Relaxed structures from a DFT study of 1,3-dimethylimidazol-2-ylidene adsorbed on amorphous HfO2 with 6.7 OH per nm²

They can include metastable forms and reference structures, such as a clean host or a free molecule. Learned potentials proposed many of the starting structures, and made any amorphous part.

A slab (C5H22Hf28N2O63), relaxed in r2SCAN+rVV10 with the first 49 atoms held:
120
Lattice="11.0452 0 0 -0.3012 10.8186 0 0 0 34" pbc="T T F"
H 3.936 6.808 5
O 4.146 7.473 5.655
H 0.503 1.544 6.021
H 2.618 3.776 6.006
O 1.034 0.885 6.479
O 1.971 3.436 6.627
H 6.892 8.544 6.691
O 1.544 9.102 6.869
O 9.528 8.735 7.066
Hf 3.057 7.979 7.209
H 4.377 10.627 7.22
O 2.018 6.307 7.3
O 4.565 9.685 7.311
O 6.901 8.257 7.61
Hf -0.088 9.996 7.559
O 10.165 4.413 7.75
Hf 2.333 1.742 7.914
O 4.261 1.958 7.916
Hf 1.026 4.792 7.981
H 6.879 6.044 7.958
O 9.872 0.572 8.287
O 6.962 5.309 8.578
O 7.571 2.533 8.751
Hf 8.725 8.243 8.782
O 1.72 0.124 8.932
Hf 5.617 9.168 9.042
O 1.548 3.061 9.13
Hf 8.717 4.309 9.109
O 3.958 7.954 9.117
Hf 5.618 2.347 9.356
O 9.403 6.454 9.389
O 10.53 9.066 9.431
O 5.564 0.263 9.567
Hf 8.797 1.012 9.78
O 7.66 9.826 9.836
O 0.983 5.385 9.872
O 5.046 4.194 9.951
O 6.887 7.56 9.973
O 9.74 2.813 10.215
Hf 6.206 5.764 10.69
O 1.466 8.172 10.661
Hf 0.733 10.249 10.7
Hf -0.152 6.857 10.828
Hf 0.517 3.438 10.92
O 7.726 4.499 10.956
O 4.279 2.079 11.061
O 6.846 1.814 11.203
Hf 3.387 7.977 11.179
O 5.192 9.052 11.168
O 9.963 0.165 11.248
O 0.986 1.48 11.34
O 4.174 6.111 11.334
O 2.796 10.158 11.54
Hf 5.185 0.297 11.643
O 10.294 5.038 11.584
Hf 4.025 3.995 11.766
O 9.393 8.087 11.795
Hf 7.361 8.731 11.774
O 2.085 3.879 12.166
O 6.717 6.899 12.473
Hf 7.477 3.113 12.607
O 5.771 4.233 12.613
O 6.67 10.467 12.565
O 0.455 9.89 12.716
O 0.391 6.861 12.916
Hf 10.774 1.059 12.975
O -0.085 3.158 13.219
O 8.851 1.721 13.276
O 3.011 8.113 13.253
O 4.365 0.223 13.497
Hf 10.225 5.148 13.565
Hf 10.146 8.572 13.728
Hf 2.236 10.084 13.737
O 8.275 4.708 13.772
H 5.805 4.831 13.934
O 7.941 8.746 13.878
O 3.194 5.215 14.024
O 1.544 1.231 14.076
O 6.569 1.9 14.167
Hf 1.85 3.315 14.157
Hf 7.949 0.165 14.292
O 3.889 2.877 14.294
O 9.663 10.486 14.327
Hf 7.418 6.679 14.364
Hf 1.919 6.806 14.381
O 9.457 6.817 14.634
O 0.732 5.042 14.829
O 5.892 5.267 14.86
O 0.969 8.607 14.872
Hf 4.907 1.308 15.082
O 6.008 10.542 15.583
H 7.87 3.216 15.705
O 3.061 10.672 15.698
Hf 4.169 4.659 15.785
H 5.869 9.603 15.792
O 6.646 7.576 15.993
O 2.95 6.445 16.183
O 2.325 3.586 16.255
H 9.32 4.048 16.323
H 2.413 10.763 16.4
C 8.79 0.931 16.501
O 5 2.775 16.633
C 8.48 3.399 16.582
H 1.655 4.193 16.591
H 6.054 7.052 16.555
H 8.347 9.076 16.59
H 10.136 9.197 16.672
H 3.176 6.91 16.992
N 8.97 2.136 17.097
C 9.194 9.445 17.167
H 7.872 3.898 17.34
N 9.391 0.064 17.359
O 4.895 5.495 17.503
H 5.065 2.729 17.588
H 5.643 5.108 17.962
H 9.162 8.959 18.142
C 9.679 2.03 18.276
C 9.946 0.714 18.439
H 9.921 2.886 18.881
H 10.467 0.189 19.221

A slab (C5H22Hf28N2O63), relaxed in r2SCAN+rVV10 with the first 49 atoms held:
120
Lattice="11.0452 0 0 -0.3012 10.8186 0 0 0 34" pbc="T T F"
H 3.936 6.808 5
O 4.146 7.473 5.655
H 0.503 1.544 6.021
H 2.618 3.776 6.006
O 1.034 0.885 6.479
O 1.971 3.436 6.627
H 6.892 8.544 6.691
O 1.544 9.102 6.869
O 9.528 8.735 7.066
Hf 3.057 7.979 7.209
H 4.377 10.627 7.22
O 2.018 6.307 7.3
O 4.565 9.685 7.311
O 6.901 8.257 7.61
Hf -0.088 9.996 7.559
O 10.165 4.413 7.75
Hf 2.333 1.742 7.914
O 4.261 1.958 7.916
Hf 1.026 4.792 7.981
H 6.879 6.044 7.958
O 9.872 0.572 8.287
O 6.962 5.309 8.578
O 7.571 2.533 8.751
Hf 8.725 8.243 8.782
O 1.72 0.124 8.932
Hf 5.617 9.168 9.042
O 1.548 3.061 9.13
Hf 8.717 4.309 9.109
O 3.958 7.954 9.117
Hf 5.618 2.347 9.356
O 9.403 6.454 9.389
O 10.53 9.066 9.431
O 5.564 0.263 9.567
Hf 8.797 1.012 9.78
O 7.66 9.826 9.836
O 0.983 5.385 9.872
O 5.046 4.194 9.951
O 6.887 7.56 9.973
O 9.74 2.813 10.215
Hf 6.206 5.764 10.69
O 1.466 8.172 10.661
Hf 0.733 10.249 10.7
Hf -0.152 6.857 10.828
Hf 0.517 3.438 10.92
O 7.726 4.499 10.956
O 4.279 2.079 11.061
O 6.846 1.814 11.203
Hf 3.387 7.977 11.179
O 5.192 9.052 11.168
O 9.963 0.165 11.248
O 0.986 1.48 11.34
O 4.173 6.111 11.334
O 2.796 10.158 11.54
Hf 5.185 0.297 11.643
O 10.294 5.038 11.584
Hf 4.025 3.995 11.766
O 9.393 8.087 11.795
Hf 7.361 8.731 11.774
O 2.085 3.879 12.166
O 6.717 6.899 12.473
Hf 7.477 3.113 12.607
O 5.771 4.234 12.613
O 6.67 10.467 12.566
O 0.455 9.89 12.716
O 0.391 6.861 12.916
Hf 10.774 1.059 12.975
O -0.085 3.158 13.219
O 8.851 1.721 13.275
O 3.011 8.112 13.254
O 4.364 0.223 13.497
Hf 10.225 5.148 13.565
Hf 10.146 8.573 13.729
Hf 2.236 10.084 13.737
O 8.275 4.708 13.773
H 5.804 4.833 13.934
O 7.941 8.746 13.878
O 3.194 5.215 14.024
O 1.544 1.231 14.076
O 6.569 1.9 14.166
Hf 1.85 3.315 14.157
Hf 7.95 0.166 14.292
O 3.888 2.878 14.294
O 9.663 10.486 14.329
Hf 7.418 6.679 14.365
Hf 1.919 6.806 14.381
O 9.458 6.817 14.634
O 0.731 5.042 14.829
O 5.891 5.268 14.859
O 0.969 8.608 14.872
Hf 4.906 1.308 15.082
O 6.008 10.542 15.583
H 7.849 3.221 15.703
O 3.062 10.671 15.697
Hf 4.168 4.658 15.785
H 5.868 9.603 15.791
O 6.648 7.575 15.995
O 2.95 6.446 16.182
O 2.325 3.586 16.255
H 9.297 4.048 16.331
H 2.415 10.759 16.402
C 8.776 0.938 16.503
O 4.999 2.775 16.633
C 8.452 3.405 16.585
H 1.654 4.192 16.591
H 6.056 7.051 16.556
H 8.343 9.077 16.594
H 10.13 9.222 16.68
H 3.175 6.909 16.992
N 8.929 2.141 17.111
C 9.184 9.456 17.174
H 7.839 3.911 17.334
N 9.361 0.072 17.373
O 4.892 5.494 17.504
H 5.067 2.729 17.587
H 5.637 5.107 17.967
H 9.155 8.965 18.147
C 9.604 2.035 18.309
C 9.878 0.72 18.473
H 9.82 2.889 18.927
H 10.38 0.195 19.267

A slab (C5H22Hf28N2O63), relaxed in r2SCAN+rVV10 with the first 49 atoms held:
120
Lattice="11.0452 0 0 -0.3012 10.8186 0 0 0 34" pbc="T T F"
H 3.936 6.808 5
O 4.146 7.473 5.655
H 0.503 1.544 6.021
H 2.618 3.776 6.006
O 1.034 0.885 6.479
O 1.971 3.436 6.627
H 6.892 8.544 6.691
O 1.544 9.102 6.869
O 9.528 8.735 7.066
Hf 3.057 7.979 7.209
H 4.377 10.627 7.22
O 2.018 6.307 7.3
O 4.565 9.685 7.311
O 6.901 8.257 7.61
Hf -0.088 9.996 7.559
O 10.165 4.413 7.75
Hf 2.333 1.742 7.914
O 4.261 1.958 7.916
Hf 1.026 4.792 7.981
H 6.879 6.044 7.958
O 9.872 0.572 8.287
O 6.962 5.309 8.578
O 7.571 2.533 8.751
Hf 8.725 8.243 8.782
O 1.72 0.124 8.932
Hf 5.617 9.168 9.042
O 1.548 3.061 9.13
Hf 8.717 4.309 9.109
O 3.958 7.954 9.117
Hf 5.618 2.347 9.356
O 9.403 6.454 9.389
O 10.53 9.066 9.431
O 5.564 0.263 9.567
Hf 8.797 1.012 9.78
O 7.66 9.826 9.836
O 0.983 5.385 9.872
O 5.046 4.194 9.951
O 6.887 7.56 9.973
O 9.74 2.813 10.215
Hf 6.206 5.764 10.69
O 1.466 8.172 10.661
Hf 0.733 10.249 10.7
Hf -0.152 6.857 10.828
Hf 0.517 3.438 10.92
O 7.726 4.499 10.956
O 4.279 2.079 11.061
O 6.846 1.814 11.203
Hf 3.387 7.977 11.179
O 5.192 9.052 11.168
O 9.967 0.167 11.246
O 0.99 1.482 11.342
O 4.172 6.11 11.336
O 2.795 10.159 11.54
Hf 5.188 0.296 11.645
O 10.292 5.038 11.583
Hf 4.025 3.991 11.764
O 9.394 8.088 11.797
Hf 7.361 8.728 11.775
O 2.084 3.893 12.17
O 6.718 6.898 12.473
Hf 7.473 3.113 12.609
O 5.767 4.236 12.618
O 6.675 10.466 12.564
O 0.455 9.889 12.716
O 0.392 6.859 12.911
Hf 10.774 1.06 12.975
O -0.083 3.157 13.218
O 8.851 1.724 13.273
O 3.012 8.112 13.251
O 4.369 0.214 13.498
Hf 10.225 5.144 13.564
Hf 10.147 8.574 13.729
Hf 2.238 10.087 13.736
O 8.274 4.709 13.774
H 5.786 4.854 13.936
O 7.938 8.741 13.883
O 1.542 1.228 14.08
O 3.193 5.213 14.052
O 6.566 1.893 14.156
Hf 1.851 3.317 14.161
Hf 7.949 0.169 14.292
O 3.878 2.867 14.289
O 9.66 10.486 14.326
Hf 7.429 6.676 14.364
Hf 1.917 6.803 14.368
O 9.466 6.815 14.629
O 0.729 5.043 14.83
O 5.879 5.29 14.86
O 0.971 8.603 14.873
Hf 4.905 1.311 15.086
O 6.009 10.544 15.586
H 7.801 3.227 15.71
O 3.059 10.674 15.701
Hf 4.177 4.657 15.806
H 5.866 9.609 15.802
O 6.706 7.549 16.032
O 2.956 6.478 16.189
O 2.324 3.596 16.257
H 9.215 4.09 16.36
H 2.397 10.813 16.384
C 8.772 0.959 16.5
O 5.004 2.776 16.603
C 8.387 3.42 16.602
H 1.645 4.198 16.586
H 6.192 6.962 16.604
H 8.388 9.094 16.591
H 10.173 9.263 16.666
H 3.059 7.067 16.937
N 8.902 2.163 17.112
C 9.227 9.487 17.165
H 7.751 3.899 17.349
N 9.385 0.102 17.361
H 5.362 2.937 17.479
O 4.989 5.266 17.567
H 9.211 8.999 18.139
H 4.676 5.916 18.195
C 9.591 2.066 18.302
C 9.898 0.757 18.458
H 9.79 2.922 18.923
H 10.419 0.241 19.245

A slab (C5H22Hf28N2O63), relaxed in r2SCAN+rVV10 with the first 49 atoms held:
120
Lattice="11.0452 0 0 -0.3012 10.8186 0 0 0 34" pbc="T T F"
H 3.936 6.808 5
O 4.146 7.473 5.655
H 0.503 1.544 6.021
H 2.618 3.776 6.006
O 1.034 0.885 6.479
O 1.971 3.436 6.627
H 6.892 8.544 6.691
O 1.544 9.102 6.869
O 9.528 8.735 7.066
Hf 3.057 7.979 7.209
H 4.377 10.627 7.22
O 2.018 6.307 7.3
O 4.565 9.685 7.311
O 6.901 8.257 7.61
Hf -0.088 9.996 7.559
O 10.165 4.413 7.75
Hf 2.333 1.742 7.914
O 4.261 1.958 7.916
Hf 1.026 4.792 7.981
H 6.879 6.044 7.958
O 9.872 0.572 8.287
O 6.962 5.309 8.578
O 7.571 2.533 8.751
Hf 8.725 8.243 8.782
O 1.72 0.124 8.932
Hf 5.617 9.168 9.042
O 1.548 3.061 9.13
Hf 8.717 4.309 9.109
O 3.958 7.954 9.117
Hf 5.618 2.347 9.356
O 9.403 6.454 9.389
O 10.53 9.066 9.431
O 5.564 0.263 9.567
Hf 8.797 1.012 9.78
O 7.66 9.826 9.836
O 0.983 5.385 9.872
O 5.046 4.194 9.951
O 6.887 7.56 9.973
O 9.74 2.813 10.215
Hf 6.206 5.764 10.69
O 1.466 8.172 10.661
Hf 0.733 10.249 10.7
Hf -0.152 6.857 10.828
Hf 0.517 3.438 10.92
O 7.726 4.499 10.956
O 4.279 2.079 11.061
O 6.846 1.814 11.203
Hf 3.387 7.977 11.179
O 5.192 9.052 11.168
O 9.963 0.165 11.248
O 0.986 1.48 11.341
O 4.174 6.111 11.334
O 2.796 10.158 11.54
Hf 5.185 0.297 11.643
O 10.294 5.038 11.584
Hf 4.025 3.995 11.766
O 9.393 8.087 11.795
Hf 7.361 8.731 11.774
O 2.085 3.879 12.166
O 6.717 6.899 12.473
Hf 7.477 3.113 12.607
O 5.772 4.233 12.613
O 6.67 10.467 12.566
O 0.455 9.89 12.716
O 0.391 6.861 12.916
Hf 10.774 1.059 12.975
O -0.085 3.158 13.219
O 8.851 1.72 13.276
O 3.011 8.113 13.253
O 4.364 0.223 13.497
Hf 10.225 5.148 13.565
Hf 10.146 8.573 13.729
Hf 2.236 10.084 13.737
O 8.275 4.708 13.772
H 5.805 4.831 13.934
O 7.941 8.746 13.878
O 3.194 5.216 14.024
O 1.544 1.231 14.076
O 6.569 1.901 14.167
Hf 1.85 3.315 14.157
Hf 7.95 0.165 14.292
O 3.889 2.878 14.293
O 9.663 10.486 14.329
Hf 7.418 6.679 14.364
Hf 1.919 6.806 14.382
O 9.457 6.817 14.634
O 0.732 5.042 14.829
O 5.892 5.266 14.859
O 0.969 8.607 14.872
Hf 4.907 1.308 15.082
O 6.007 10.541 15.582
H 7.866 3.218 15.702
O 3.062 10.671 15.697
Hf 4.169 4.658 15.784
H 5.866 9.602 15.789
O 6.644 7.575 15.992
O 2.95 6.445 16.183
O 2.325 3.586 16.255
H 9.325 4.035 16.319
H 2.414 10.759 16.401
C 8.778 0.932 16.504
O 4.999 2.774 16.634
C 8.475 3.4 16.581
H 1.655 4.193 16.59
H 6.052 7.051 16.554
H 8.328 9.073 16.593
H 10.116 9.203 16.683
H 3.175 6.909 16.993
N 8.943 2.135 17.108
C 9.171 9.445 17.175
H 7.872 3.915 17.331
N 9.36 0.062 17.373
O 4.894 5.494 17.504
H 5.054 2.727 17.589
H 5.64 5.104 17.962
H 9.137 8.955 18.148
C 9.624 2.025 18.303
C 9.888 0.708 18.469
H 9.852 2.879 18.917
H 10.389 0.18 19.261

A slab (C5H22Hf28N2O63), relaxed in r2SCAN+rVV10 with the first 49 atoms held:
120
Lattice="11.0452 0 0 -0.3012 10.8186 0 0 0 34" pbc="T T F"
H 3.936 6.808 5
O 4.146 7.473 5.655
H 0.503 1.544 6.021
H 2.618 3.776 6.006
O 1.034 0.885 6.479
O 1.971 3.436 6.627
H 6.892 8.544 6.691
O 1.544 9.102 6.869
O 9.528 8.735 7.066
Hf 3.057 7.979 7.209
H 4.377 10.627 7.22
O 2.018 6.307 7.3
O 4.565 9.685 7.311
O 6.901 8.257 7.61
Hf -0.088 9.996 7.559
O 10.165 4.413 7.75
Hf 2.333 1.742 7.914
O 4.261 1.958 7.916
Hf 1.026 4.792 7.981
H 6.879 6.044 7.958
O 9.872 0.572 8.287
O 6.962 5.309 8.578
O 7.571 2.533 8.751
Hf 8.725 8.243 8.782
O 1.72 0.124 8.932
Hf 5.617 9.168 9.042
O 1.548 3.061 9.13
Hf 8.717 4.309 9.109
O 3.958 7.954 9.117
Hf 5.618 2.347 9.356
O 9.403 6.454 9.389
O 10.53 9.066 9.431
O 5.564 0.263 9.567
Hf 8.797 1.012 9.78
O 7.66 9.826 9.836
O 0.983 5.385 9.872
O 5.046 4.194 9.951
O 6.887 7.56 9.973
O 9.74 2.813 10.215
Hf 6.206 5.764 10.69
O 1.466 8.172 10.661
Hf 0.733 10.249 10.7
Hf -0.152 6.857 10.828
Hf 0.517 3.438 10.92
O 7.726 4.499 10.956
O 4.279 2.079 11.061
O 6.846 1.814 11.203
Hf 3.387 7.977 11.179
O 5.192 9.052 11.168
O 9.972 0.177 11.258
O 4.178 6.131 11.347
O 1.002 1.493 11.358
Hf 5.161 0.304 11.635
O 10.286 5.044 11.6
O 2.785 10.193 11.565
Hf 7.379 8.693 11.748
Hf 4.036 3.953 11.819
O 9.407 8.104 11.798
O 2.064 4.02 12.15
O 6.752 6.895 12.475
O 6.703 10.467 12.481
Hf 7.479 3.158 12.588
O 5.809 4.327 12.598
O 0.444 9.914 12.733
O 0.387 6.881 12.922
Hf 10.777 1.071 12.991
O -0.06 3.156 13.213
O 3.003 8.117 13.249
O 8.85 1.746 13.274
O 4.482 0.063 13.543
Hf 10.243 5.147 13.583
Hf 10.145 8.612 13.747
O 3.868 2.78 13.754
O 8.297 4.707 13.842
Hf 2.257 10.086 13.751
H 5.77 4.934 13.945
O 7.935 8.769 13.854
O 6.523 1.907 14.03
Hf 7.877 0.166 14.142
O 1.54 1.224 14.101
Hf 1.887 3.33 14.109
O 3.236 5.248 14.125
Hf 7.453 6.708 14.394
Hf 1.908 6.82 14.372
O 9.604 10.537 14.399
O 9.496 6.845 14.636
O 0.784 5.029 14.806
Hf 4.806 1.483 14.948
O 5.866 5.38 14.863
O 0.984 8.646 14.871
O 6.506 0.053 15.721
O 3.098 10.81 15.703
Hf 4.175 4.869 15.907
O 2.719 3.352 16.098
O 6.822 7.571 16.078
H 6.042 9.985 16.078
H 0.577 0.247 16.16
H 6.264 3.253 16.186
O 2.868 6.577 16.233
O 5.329 3.064 16.334
H 2.752 0.191 16.385
H 1.892 3.196 16.734
H 6.213 7.109 16.673
H 10.13 5.891 16.887
H 3.026 7.107 17.017
C 0.189 0.434 17.16
N 10.639 1.76 17.229
H 8.543 1.215 17.274
C 9.281 2.001 17.284
C 0.32 2.907 17.281
C 9.142 3.348 17.383
N 10.416 3.872 17.383
H 0.721 5.44 17.389
H 10.171 10.507 17.374
H 8.265 3.968 17.471
C 10.709 5.282 17.581
O 4.879 5.745 17.588
H 0.979 0.363 17.907
H 5.445 5.245 18.18
H 10.47 5.564 18.608
